Relaxed structures from a DFT study of Zn on Mo's site at the 1/2⟨111⟩ edge dislocation in Mo (Im-3m)

They can include metastable forms and reference structures, such as a clean host or a free molecule. Learned potentials proposed many of the starting structures, and made any amorphous part.

The defect in the dipole's cell (Mo608Zn), relaxed in PBEsol with the first 430 atoms held:
609
Lattice="39.4671 0 0 0.48 30.9928 -2.5555 0 0 7.6665" pbc="T T T"
Mo 0.737 15.525 -1.279
Mo 19.166 15.548 -1.276
Mo 3.352 15.666 -1.283
Mo 16.553 15.688 -1.271
Mo 5.978 15.79 -1.285
Mo 13.926 15.808 -1.269
Mo 8.623 15.868 -1.281
Mo 11.278 15.875 -1.274
Mo 19.305 20.083 -1.265
Mo 3.249 20.169 -1.292
Mo 16.651 20.191 -1.264
Mo 5.921 20.255 -1.288
Mo 8.605 20.305 -1.281
Mo 11.294 20.31 -1.274
Mo 13.979 20.27 -1.267
Mo 3.116 24.606 -1.279
Mo 16.776 24.633 -1.279
Mo 5.853 24.684 -1.278
Mo 8.585 24.732 -1.278
Mo 11.314 24.739 -1.277
Mo 14.043 24.704 -1.277
Mo 19.711 28.874 -1.284
Mo 2.982 28.958 -1.275
Mo 16.897 29.002 -1.282
Mo 5.782 29.067 -1.276
Mo 8.563 29.141 -1.276
Mo 14.105 29.103 -1.283
Mo 11.332 29.156 -1.281
Mo 7.921 9.15 -0.061
Mo 0.536 0.027 -0.001
Mo 17.433 0.123 -0.001
Mo 3.369 0.162 -0.002
Mo 6.193 0.287 -0.003
Mo 14.602 0.259 -0.001
Mo 8.998 0.365 -0.001
Mo 11.792 0.355 -0.001
Mo 26 4.092 0.002
Mo 28.751 4.053 -0.001
Mo 31.499 4.063 -0.003
Mo 34.255 4.121 -0.004
Mo 23.237 4.174 0.003
Mo 37.024 4.211 -0.005
Mo 0.342 4.321 -0.009
Mo 20.457 4.281 0.006
Mo 3.151 4.448 -0.015
Mo 17.654 4.41 0.012
Mo 6.005 4.602 -0.018
Mo 14.806 4.567 0.015
Mo 11.882 4.737 0
Mo 8.942 4.756 -0.001
Mo 26.061 8.509 -0.007
Mo 28.769 8.474 -0.003
Mo 31.477 8.481 0.001
Mo 34.185 8.527 0.005
Mo 23.36 8.578 -0.009
Mo 36.887 8.604 0.007
Mo 20.668 8.673 -0.008
Mo 39.581 8.703 0.005
Mo 2.783 8.817 0
Mo 17.996 8.785 -0.003
Mo 15.368 8.926 0.015
Mo 5.402 8.957 -0.021
Mo 10.372 9.237 0.008
Mo 28.786 12.909 -0.006
Mo 31.459 12.915 0.003
Mo 26.12 12.958 -0.013
Mo 34.122 12.977 0.009
Mo 23.472 13.054 -0.015
Mo 36.768 13.08 0.011
Mo 20.845 13.179 -0.012
Mo 39.395 13.207 0.009
Mo 2.541 13.349 0.006
Mo 18.233 13.32 -0.008
Mo 5.145 13.5 0.004
Mo 15.631 13.474 -0.004
Mo 7.76 13.626 0.002
Mo 13.021 13.609 -0.001
Mo 10.391 13.67 0
Mo 20.969 17.727 0.007
Mo 39.271 17.75 -0.011
Mo 2.426 17.883 -0.013
Mo 18.353 17.864 0.012
Mo 5.066 17.995 -0.012
Mo 15.719 17.981 0.014
Mo 7.724 18.072 -0.007
Mo 10.396 18.096 0.002
Mo 13.065 18.064 0.01
Mo 2.286 22.367 -0.008
Mo 15.813 22.448 0.007
Mo 18.508 22.36 0.006
Mo 4.986 22.452 -0.007
Mo 7.693 22.509 -0.004
Mo 10.401 22.529 0.001
Mo 13.109 22.507 0.004
Mo 2.124 26.756 0.004
Mo 18.688 26.756 -0.007
Mo 4.898 26.854 0.002
Mo 7.657 26.924 0.001
Mo 10.407 26.95 0
Mo 13.156 26.926 -0.003
Mo 15.914 26.857 -0.004
Mo 21.696 30.924 -0.001
Mo 12.836 9.119 0.058
Mo 4.847 6.682 1.25
Mo 7.726 6.818 1.226
Mo 22.242 2.038 1.281
Mo 36.157 2.006 1.274
Mo 38.969 2.127 1.272
Mo 19.421 2.17 1.283
Mo 2.33 2.26 1.269
Mo 16.58 2.319 1.285
Mo 5.179 2.408 1.269
Mo 8.033 2.543 1.271
Mo 13.721 2.477 1.281
Mo 10.875 2.571 1.279
Mo 25.12 6.316 1.276
Mo 27.85 6.268 1.276
Mo 30.578 6.262 1.276
Mo 33.309 6.298 1.277
Mo 22.385 6.396 1.278
Mo 36.044 6.367 1.277
Mo 19.643 6.496 1.283
Mo 38.785 6.46 1.275
Mo 2.066 6.567 1.267
Mo 16.886 6.612 1.296
Mo 14.068 6.742 1.31
Mo 11.056 6.852 1.3
Mo 27.882 10.699 1.27
Mo 30.571 10.69 1.277
Mo 33.258 10.725 1.284
Mo 22.534 10.842 1.262
Mo 25.2 10.752 1.264
Mo 35.934 10.801 1.29
Mo 38.594 10.906 1.29
Mo 1.764 11.03 1.288
Mo 19.887 10.957 1.265
Mo 17.268 11.093 1.27
Mo 4.369 11.178 1.281
Mo 14.681 11.264 1.281
Mo 6.945 11.353 1.271
Mo 12.107 11.42 1.286
Mo 9.524 11.462 1.274
Mo 22.646 15.356 1.27
Mo 38.463 15.43 1.279
Mo 20.036 15.499 1.276
Mo 1.608 15.573 1.275
Mo 17.425 15.642 1.284
Mo 4.225 15.71 1.271
Mo 6.857 15.822 1.271
Mo 14.804 15.772 1.287
Mo 9.509 15.879 1.276
Mo 12.163 15.86 1.284
Mo 20.184 20.042 1.288
Mo 1.477 20.097 1.264
Mo 4.138 20.201 1.263
Mo 14.872 20.248 1.29
Mo 17.538 20.157 1.291
Mo 6.814 20.276 1.27
Mo 9.502 20.311 1.276
Mo 12.19 20.302 1.284
Mo 4.029 24.635 1.277
Mo 17.689 24.604 1.276
Mo 6.765 24.704 1.276
Mo 9.495 24.739 1.278
Mo 12.223 24.732 1.278
Mo 14.953 24.684 1.278
Mo 1.106 28.876 1.282
Mo 3.917 28.997 1.28
Mo 17.833 28.961 1.272
Mo 6.712 29.097 1.28
Mo 12.255 29.145 1.275
Mo 15.033 29.074 1.272
Mo 9.486 29.154 1.278
Mo 37.95 4.246 2.55
Mo 1.275 4.361 2.545
Mo 4.096 4.495 2.539
Mo 6.971 4.659 2.537
Mo 26.964 8.493 2.55
Mo 21.564 8.639 2.547
Mo 24.26 8.552 2.547
Mo 6.254 9.014 2.521
Mo 8.748 9.203 2.507
Mo 27.007 12.936 2.544
Mo 24.353 13.019 2.54
Mo 21.718 13.135 2.542
Mo 19.102 13.271 2.546
Mo 0.676 17.796 2.544
Mo 3.303 17.923 2.542
Mo 5.95 18.025 2.544
Mo 3.185 22.398 2.547
Mo 5.887 22.475 2.549
Mo 19.617 26.718 2.547
Mo 1.48 0.072 2.554
Mo 18.378 0.075 2.554
Mo 4.312 0.206 2.554
Mo 15.544 0.216 2.554
Mo 7.13 0.321 2.553
Mo 12.727 0.331 2.556
Mo 9.93 0.373 2.554
Mo 24.16 4.143 2.558
Mo 26.917 4.074 2.557
Mo 29.666 4.051 2.554
Mo 32.417 4.078 2.552
Mo 35.176 4.148 2.552
Mo 21.386 4.243 2.561
Mo 18.592 4.365 2.566
Mo 15.761 4.51 2.57
Mo 12.871 4.684 2.567
Mo 9.923 4.78 2.555
Mo 29.671 8.472 2.554
Mo 32.38 8.492 2.558
Mo 35.087 8.55 2.561
Mo 37.787 8.635 2.562
Mo 1.008 8.739 2.56
Mo 18.882 8.746 2.551
Mo 3.665 8.86 2.552
Mo 16.235 8.876 2.562
Mo 13.665 9.045 2.599
Mo 11.18 9.222 2.593
Mo 29.677 12.905 2.552
Mo 32.348 12.93 2.561
Mo 35.006 13.008 2.566
Mo 37.646 13.12 2.566
Mo 0.801 13.253 2.564
Mo 3.409 13.399 2.561
Mo 16.498 13.422 2.551
Mo 6.015 13.547 2.559
Mo 13.892 13.569 2.553
Mo 8.635 13.652 2.557
Mo 11.269 13.661 2.556
Mo 19.227 17.82 2.566
Mo 16.6 17.945 2.569
Mo 13.952 18.041 2.567
Mo 8.614 18.086 2.55
Mo 11.287 18.092 2.56
Mo 19.405 22.326 2.561
Mo 16.712 22.421 2.562
Mo 8.596 22.52 2.553
Mo 11.304 22.526 2.557
Mo 14.012 22.491 2.56
Mo 3.05 26.791 2.558
Mo 16.837 26.826 2.55
Mo 5.819 26.882 2.557
Mo 8.574 26.938 2.556
Mo 11.323 26.948 2.554
Mo 14.074 26.907 2.552
Mo 39.539 30.976 2.555
Mo 23.177 1.997 3.836
Mo 37.092 2.045 3.829
Mo 20.364 2.124 3.837
Mo 0.443 2.17 3.827
Mo 3.277 2.308 3.824
Mo 17.53 2.267 3.84
Mo 14.674 2.425 3.839
Mo 6.132 2.458 3.825
Mo 8.98 2.568 3.826
Mo 11.822 2.555 3.837
Mo 26.031 6.296 3.831
Mo 28.759 6.262 3.831
Mo 31.488 6.269 3.831
Mo 34.22 6.318 3.832
Mo 23.297 6.366 3.832
Mo 36.957 6.397 3.832
Mo 0.233 6.494 3.828
Mo 20.558 6.461 3.835
Mo 2.987 6.605 3.816
Mo 17.809 6.572 3.845
Mo 5.788 6.724 3.801
Mo 8.73 6.847 3.791
Mo 26.093 10.73 3.821
Mo 28.778 10.691 3.827
Mo 31.467 10.697 3.834
Mo 34.152 10.747 3.842
Mo 23.421 10.809 3.817
Mo 36.823 10.834 3.845
Mo 20.767 10.916 3.819
Mo 39.476 10.945 3.845
Mo 18.138 11.045 3.824
Mo 2.636 11.076 3.842
Mo 5.231 11.236 3.833
Mo 15.54 11.203 3.832
Mo 7.805 11.399 3.826
Mo 12.967 11.376 3.841
Mo 10.387 11.468 3.835
Mo 23.518 15.311 3.824
Mo 36.719 15.337 3.837
Mo 20.905 15.451 3.829
Mo 39.334 15.478 3.833
Mo 2.48 15.62 3.828
Mo 18.296 15.595 3.837
Mo 15.679 15.732 3.841
Mo 5.101 15.752 3.825
Mo 7.739 15.848 3.828
Mo 13.045 15.837 3.841
Mo 10.394 15.881 3.835
Mo 2.362 20.134 3.819
Mo 18.423 20.121 3.846
Mo 5.028 20.23 3.821
Mo 15.762 20.221 3.846
Mo 7.709 20.293 3.827
Mo 10.398 20.313 3.834
Mo 13.085 20.288 3.841
Mo 2.202 24.575 3.833
Mo 18.602 24.572 3.83
Mo 4.942 24.661 3.832
Mo 7.675 24.72 3.832
Mo 10.405 24.741 3.833
Mo 13.133 24.72 3.833
Mo 15.864 24.66 3.832
Mo 2.045 28.918 3.836
Mo 18.771 28.919 3.827
Mo 4.851 29.034 3.835
Mo 15.964 29.04 3.828
Mo 7.638 29.122 3.835
Mo 13.179 29.128 3.829
Mo 10.409 29.159 3.832
Mo 15.018 6.695 3.86
Mo 12.106 6.833 3.881
Mo 19.324 0.027 5.11
Mo 2.425 0.117 5.11
Mo 5.254 0.248 5.109
Mo 16.488 0.17 5.109
Mo 8.065 0.348 5.109
Mo 13.663 0.298 5.111
Mo 10.86 0.369 5.109
Mo 25.081 4.116 5.113
Mo 27.834 4.061 5.111
Mo 30.582 4.054 5.108
Mo 33.335 4.097 5.107
Mo 22.313 4.207 5.115
Mo 36.099 4.179 5.106
Mo 19.526 4.322 5.119
Mo 38.878 4.283 5.103
Mo 2.211 4.403 5.099
Mo 5.047 4.546 5.093
Mo 16.71 4.458 5.126
Mo 13.843 4.626 5.127
Mo 7.948 4.712 5.099
Mo 10.895 4.772 5.108
Mo 25.16 8.528 5.103
Mo 27.866 8.482 5.106
Mo 30.574 8.474 5.11
Mo 33.283 8.508 5.114
Mo 22.462 8.607 5.102
Mo 35.988 8.576 5.117
Mo 19.774 8.708 5.104
Mo 38.685 8.668 5.117
Mo 1.898 8.776 5.114
Mo 17.114 8.829 5.112
Mo 4.54 8.907 5.101
Mo 14.512 8.981 5.139
Mo 7.095 9.082 5.061
Mo 9.574 9.234 5.087
Mo 27.895 12.919 5.101
Mo 30.568 12.907 5.111
Mo 25.235 12.986 5.096
Mo 33.236 12.951 5.118
Mo 35.888 13.042 5.121
Mo 22.594 13.093 5.096
Mo 19.972 13.224 5.099
Mo 38.521 13.163 5.121
Mo 1.672 13.3 5.119
Mo 4.277 13.45 5.115
Mo 17.365 13.37 5.104
Mo 14.762 13.523 5.107
Mo 6.886 13.59 5.114
Mo 12.146 13.64 5.111
Mo 9.513 13.667 5.112
Mo 1.55 17.84 5.099
Mo 20.099 17.774 5.12
Mo 17.478 17.906 5.124
Mo 4.184 17.96 5.098
Mo 14.837 18.013 5.123
Mo 6.836 18.051 5.101
Mo 9.504 18.094 5.109
Mo 12.177 18.081 5.118
Mo 4.085 22.426 5.103
Mo 17.611 22.392 5.118
Mo 6.79 22.494 5.105
Mo 9.499 22.527 5.11
Mo 12.207 22.519 5.113
Mo 14.913 22.471 5.117
Mo 3.974 26.824 5.113
Mo 17.761 26.792 5.105
Mo 6.739 26.905 5.112
Mo 9.491 26.947 5.111
Mo 12.239 26.94 5.108
Mo 14.993 26.884 5.107
Mo 20.75 30.972 5.11
Mo 12.011 9.179 5.168
Mo 6.746 6.771 6.35
Mo 21.304 2.08 6.392
Mo 38.03 2.085 6.383
Mo 1.385 2.214 6.382
Mo 18.477 2.218 6.394
Mo 4.227 2.357 6.38
Mo 15.628 2.372 6.396
Mo 7.084 2.505 6.384
Mo 12.77 2.521 6.391
Mo 9.927 2.575 6.386
Mo 24.209 6.34 6.387
Mo 26.94 6.28 6.386
Mo 29.668 6.26 6.387
Mo 32.398 6.281 6.387
Mo 35.132 6.341 6.387
Mo 21.472 6.427 6.389
Mo 37.871 6.428 6.387
Mo 1.149 6.53 6.381
Mo 18.727 6.533 6.397
Mo 3.913 6.644 6.367
Mo 15.956 6.653 6.412
Mo 13.098 6.794 6.433
Mo 9.837 6.851 6.375
Mo 26.987 10.712 6.378
Mo 29.674 10.688 6.385
Mo 32.363 10.709 6.392
Mo 24.31 10.779 6.374
Mo 35.044 10.772 6.399
Mo 21.649 10.878 6.373
Mo 37.71 10.868 6.401
Mo 0.888 10.987 6.401
Mo 19.011 11 6.377
Mo 3.505 11.125 6.396
Mo 16.403 11.146 6.383
Mo 6.089 11.297 6.385
Mo 13.826 11.325 6.396
Mo 8.665 11.438 6.381
Mo 11.248 11.452 6.396
Mo 21.775 15.403 6.383
Mo 37.592 15.383 6.391
Mo 29.692 19.542 -1.283
Mo 27.11 19.629 -1.289
Mo 32.263 19.61 -1.271
Mo 24.533 19.796 -1.277
Mo 34.845 19.76 -1.275
Mo 37.44 19.924 -1.287
Mo 21.934 19.952 -1.27
Mo 0.597 20.057 -1.292
Mo 27.947 24.17 -1.337
Mo 25.046 24.303 -1.302
Mo 22.263 24.427 -1.294
Mo 37.089 24.395 -1.265
Mo 19.514 24.537 -1.282
Mo 39.84 24.509 -1.275
Mo 28.247 28.441 -1.288
Mo 31.098 28.427 -1.272
Mo 33.93 28.53 -1.278
Mo 25.397 28.578 -1.287
Mo 22.543 28.733 -1.287
Mo 36.797 28.695 -1.271
Mo 39.63 28.832 -1.274
Mo 31.358 24.122 -1.22
Mo 34.287 24.27 -1.243
Mo 28.804 17.346 -0.001
Mo 26.182 17.434 0.003
Mo 31.436 17.354 -0.001
Mo 34.056 17.455 -0.005
Mo 23.575 17.577 0.003
Mo 36.664 17.601 -0.006
Mo 28.893 21.776 -0.043
Mo 26.405 21.954 -0.037
Mo 33.829 21.981 0.031
Mo 23.834 22.121 -0.007
Mo 36.414 22.138 0.002
Mo 21.189 22.252 0.002
Mo 39.067 22.263 -0.006
Mo 30.145 26.206 -0.006
Mo 27.186 26.314 -0.014
Mo 33.103 26.329 0.008
Mo 24.307 26.492 -0.017
Mo 35.977 26.506 0.011
Mo 21.481 26.634 -0.012
Mo 38.799 26.641 0.008
Mo 30.144 30.618 -0.003
Mo 27.344 30.674 -0.001
Mo 32.945 30.681 -0.004
Mo 24.53 30.784 0
Mo 35.761 30.794 -0.003
Mo 38.595 30.931 -0.001
Mo 31.336 21.789 0.055
Mo 28.961 24.125 1.22
Mo 25.996 24.256 1.237
Mo 30.586 1.847 1.274
Mo 25.04 1.928 1.279
Mo 27.82 1.855 1.279
Mo 33.36 1.901 1.274
Mo 27.91 15.142 1.271
Mo 30.563 15.126 1.277
Mo 25.27 15.229 1.267
Mo 33.212 15.182 1.284
Mo 35.846 15.292 1.283
Mo 30.545 19.548 1.286
Mo 27.973 19.593 1.271
Mo 25.392 19.735 1.272
Mo 33.127 19.651 1.288
Mo 35.706 19.82 1.274
Mo 22.803 19.903 1.283
Mo 38.311 19.971 1.266
Mo 32.344 24.183 1.336
Mo 35.23 24.316 1.297
Mo 23.183 24.385 1.259
Mo 38.007 24.436 1.289
Mo 1.289 24.542 1.278
Mo 20.431 24.503 1.27
Mo 29.189 28.425 1.264
Mo 26.358 28.518 1.272
Mo 32.043 28.454 1.279
Mo 34.892 28.591 1.282
Mo 23.491 28.683 1.268
Mo 37.743 28.742 1.283
Mo 20.653 28.828 1.27
Mo 34.926 17.501 2.55
Mo 37.532 17.651 2.548
Mo 27.233 21.886 2.5
Mo 24.7 22.068 2.54
Mo 0.493 22.3 2.548
Mo 31.155 26.292 2.511
Mo 25.258 26.437 2.534
Mo 22.42 26.588 2.542
Mo 29.681 17.339 2.556
Mo 27.054 17.397 2.556
Mo 32.31 17.379 2.553
Mo 24.442 17.524 2.558
Mo 21.839 17.678 2.561
Mo 29.696 21.827 2.566
Mo 32.166 21.843 2.611
Mo 34.681 22.035 2.574
Mo 22.075 22.213 2.557
Mo 37.292 22.185 2.554
Mo 28.199 26.252 2.56
Mo 34.072 26.397 2.57
Mo 36.922 26.553 2.567
Mo 39.732 26.682 2.562
Mo 28.282 30.645 2.553
Mo 31.074 30.629 2.554
Mo 25.469 30.741 2.554
Mo 33.878 30.71 2.553
Mo 36.705 30.84 2.553
Mo 22.641 30.877 2.555
Mo 28.744 1.845 3.834
Mo 25.971 1.894 3.834
Mo 31.51 1.859 3.829
Mo 34.292 1.935 3.83
Mo 28.795 15.128 3.827
Mo 31.448 15.136 3.836
Mo 26.147 15.194 3.824
Mo 34.093 15.213 3.839
Mo 28.83 19.57 3.822
Mo 31.408 19.582 3.845
Mo 26.248 19.672 3.825
Mo 33.988 19.696 3.838
Mo 23.67 19.851 3.836
Mo 36.571 19.873 3.827
Mo 21.061 19.998 3.843
Mo 39.187 20.015 3.82
Mo 26.942 24.203 3.785
Zn 30.215 24.172 3.815
Mo 24.123 24.347 3.808
Mo 21.344 24.464 3.824
Mo 38.927 24.472 3.838
Mo 30.143 28.425 3.831
Mo 27.297 28.482 3.818
Mo 32.992 28.494 3.843
Mo 24.444 28.63 3.824
Mo 35.844 28.643 3.839
Mo 21.596 28.781 3.825
Mo 38.689 28.788 3.838
Mo 33.352 24.218 3.873
Mo 36.152 24.358 3.853
Mo 30.559 17.342 5.108
Mo 27.929 17.366 5.111
Mo 33.185 17.414 5.108
Mo 25.312 17.478 5.113
Mo 35.796 17.548 5.105
Mo 22.707 17.627 5.116
Mo 38.401 17.701 5.102
Mo 28.062 21.814 5.065
Mo 30.524 21.833 5.12
Mo 25.56 22.015 5.086
Mo 35.546 22.086 5.122
Mo 22.959 22.17 5.108
Mo 38.18 22.227 5.105
Mo 1.39 22.334 5.104
Mo 20.298 22.29 5.116
Mo 29.141 26.269 5.14
Mo 32.092 26.259 5.1
Mo 26.218 26.38 5.09
Mo 23.36 26.542 5.094
Mo 35.028 26.453 5.128
Mo 37.86 26.597 5.12
Mo 1.196 26.72 5.116
Mo 20.547 26.677 5.1
Mo 29.214 30.626 5.108
Mo 26.412 30.7 5.11
Mo 32.007 30.65 5.109
Mo 23.585 30.831 5.111
Mo 34.821 30.751 5.109
Mo 37.649 30.885 5.109
Mo 33 21.91 5.163
Mo 29.665 1.841 6.387
Mo 26.895 1.872 6.391
Mo 32.435 1.878 6.384
Mo 24.111 1.96 6.39
Mo 35.221 1.967 6.386
Mo 29.679 15.124 6.386
Mo 27.028 15.165 6.379
Mo 32.331 15.154 6.392
Mo 24.393 15.267 6.379
Mo 34.97 15.251 6.396
